Relaxed crystal structures

Pd2PtAu (R-3m), relaxed in r2SCAN:
{"group": "R-3m", "cell": {"a": 2.803, "c": 27.583}, "sites": [["Au", "3a", 0, 0, 0], ["Pt", "3b", 0, 0, 0.5], ["Pd", "6c", 0, 0, 0.2484]]}

NiPd2Cu (R-3m), relaxed in r2SCAN:
{"group": "R-3m", "cell": {"a": 2.703, "c": 25.176}, "sites": [["Cu", "3a", 0, 0, 0], ["Ni", "3b", 0, 0, 0.5], ["Pd", "6c", 0, 0, 0.249]]}

PdPt2Hg (R-3m), no spin, relaxed in r2SCAN:
{"group": "R-3m", "cell": {"a": 2.876, "c": 27.363}, "sites": [["Hg", "3a", 0, 0, 0], ["Pd", "3b", 0, 0, 0.5], ["Pt", "6c", 0, 0, 0.2475]]}

NiPd3 (R-3m), relaxed in r2SCAN:
{"group": "R-3m", "cell": {"a": 2.733, "c": 26.16}, "sites": [["Pd", "3a", 0, 0, 0], ["Ni", "3b", 0, 0, 0.5], ["Pd", "6c", 0, 0, 0.2444]]}
